Relaxed surfaces of MoSb2Te (P-1)

Miller indices refer to the conventional cell with roughly a = 6.7 Å, b = 6.8 Å, c = 9.7 Å, alpha = 79.8°, beta = 93.8°, gamma = 90.0°. A slab's termination, or an adsorbate's site, needn't be the most stable one. Unless it was free, the lattice is the bulk crystal's, which may come from another functional.

A (001) slab (4 Mo, 8 Sb and 4 Te atoms), relaxed in r2SCAN with the first 10 atoms held:
16
Lattice="6.6842 0 0 -0.0006 6.8779 0 0 0 21.9097" pbc="T T F"
Te 5.683 2.568 6.01
Te 5.681 6.028 6.009
Sb 2.429 0.862 6.686
Sb 2.441 4.296 6.838
Mo 5.034 0.859 7.97
Mo 5.043 4.298 7.958
Mo 0.665 6.015 8.146
Mo 0.659 2.581 8.154
Sb 3.238 2.568 9.374
Sb 3.238 6.027 9.377
Te 0.021 0.856 10.097
Te 6.662 4.301 10.09
Sb 3.824 2.287 12.315
Sb 3.823 6.306 12.317
Sb 1.453 2.949 13.637
Sb 1.446 5.655 13.637

A (001) slab (4 Mo, 8 Sb and 4 Te atoms), relaxed in r2SCAN with the first 6 atoms held:
16
Lattice="6.6842 0 0 -0.0006 6.8779 0 0 0 21.9097" pbc="T T F"
Sb 1.454 2.953 5.775
Sb 1.458 5.659 5.764
Sb 3.828 2.295 7.094
Sb 3.828 6.314 7.092
Te 0.004 0.857 9.319
Te 6.67 4.301 9.317
Sb 3.28 2.554 10.133
Sb 3.279 6.044 10.134
Mo 0.676 2.572 11.235
Mo 0.676 6.025 11.238
Mo 5.078 0.859 11.476
Mo 5.08 4.299 11.482
Sb 2.447 4.298 12.603
Sb 2.438 0.861 12.747
Te 5.744 2.573 13.422
Te 5.742 6.024 13.424

A (001) slab with H added as an adsorbate (1 H, 4 Mo, 8 Sb and 4 Te atoms), relaxed in r2SCAN with the first 6 atoms held:
17
Lattice="6.6842 0 0 -0.0006 6.8779 0 0 0 21.9097" pbc="T T F"
Sb 1.454 2.953 5.775
Sb 1.458 5.659 5.764
Sb 3.828 2.295 7.094
Sb 3.828 6.314 7.092
Te 0.004 0.857 9.319
Te 6.67 4.301 9.317
Sb 3.263 2.542 10.027
Sb 3.262 6.055 10.028
Mo 0.658 2.582 11.242
Mo 0.659 6.014 11.244
Mo 5.055 0.86 11.444
Mo 5.026 4.299 11.471
Sb 2.429 4.299 12.635
Sb 2.425 0.861 12.701
Te 5.698 2.571 13.402
Te 5.697 6.027 13.403
H 2.236 4.301 14.341

A (001) slab with H added as an adsorbate (1 H, 4 Mo, 8 Sb and 4 Te atoms), relaxed in r2SCAN with the first 10 atoms held:
17
Lattice="6.6842 0 0 -0.0006 6.8779 0 0 0 21.9097" pbc="T T F"
Te 5.683 2.568 6.01
Te 5.681 6.028 6.009
Sb 2.429 0.862 6.686
Sb 2.441 4.296 6.838
Mo 5.034 0.859 7.97
Mo 5.043 4.298 7.958
Mo 0.665 6.015 8.146
Mo 0.659 2.581 8.154
Sb 3.238 2.568 9.374
Sb 3.238 6.027 9.377
Te 0.011 0.859 10.093
Te 0 4.311 10.101
Sb 3.796 2.289 12.27
Sb 3.626 6.292 12.366
Sb 1.098 5.751 13.269
Sb 1.262 2.879 13.467
H 2.021 2.903 15.009

A (001) slab with OH added as an adsorbate (1 H, 4 Mo, 1 O, 8 Sb and 4 Te atoms), relaxed in r2SCAN with the first 6 atoms held:
18
Lattice="6.6842 0 0 -0.0006 6.8779 0 0 0 21.9097" pbc="T T F"
Sb 1.454 2.953 5.775
Sb 1.458 5.659 5.764
Sb 3.828 2.295 7.094
Sb 3.828 6.314 7.092
Te 0.004 0.857 9.319
Te 6.67 4.301 9.317
Sb 3.268 2.535 10.037
Sb 3.267 6.063 10.037
Mo 0.66 2.573 11.243
Mo 0.661 6.024 11.245
Mo 5.061 0.859 11.457
Mo 5.035 4.299 11.472
Sb 2.465 4.298 12.58
Sb 2.416 0.86 12.691
Te 5.701 2.573 13.41
Te 5.7 6.025 13.411
O 2.468 4.303 14.566
H 1.571 4.306 14.92

A (001) slab with OH added as an adsorbate (1 H, 4 Mo, 1 O, 8 Sb and 4 Te atoms), relaxed in r2SCAN with the first 10 atoms held:
18
Lattice="6.6842 0 0 -0.0006 6.8779 0 0 0 21.9097" pbc="T T F"
Te 5.683 2.568 6.01
Te 5.681 6.028 6.009
Sb 2.429 0.862 6.686
Sb 2.441 4.296 6.838
Mo 5.034 0.859 7.97
Mo 5.043 4.298 7.958
Mo 0.665 6.015 8.146
Mo 0.659 2.581 8.154
Sb 3.238 2.568 9.374
Sb 3.238 6.027 9.377
Te 0.004 0.859 10.095
Te 0 4.306 10.099
Sb 3.757 2.371 12.281
Sb 3.628 6.373 12.365
Sb 1.171 2.962 13.408
Sb 1.164 5.842 13.42
O 1.745 2.64 15.285
H 2.407 3.275 15.58
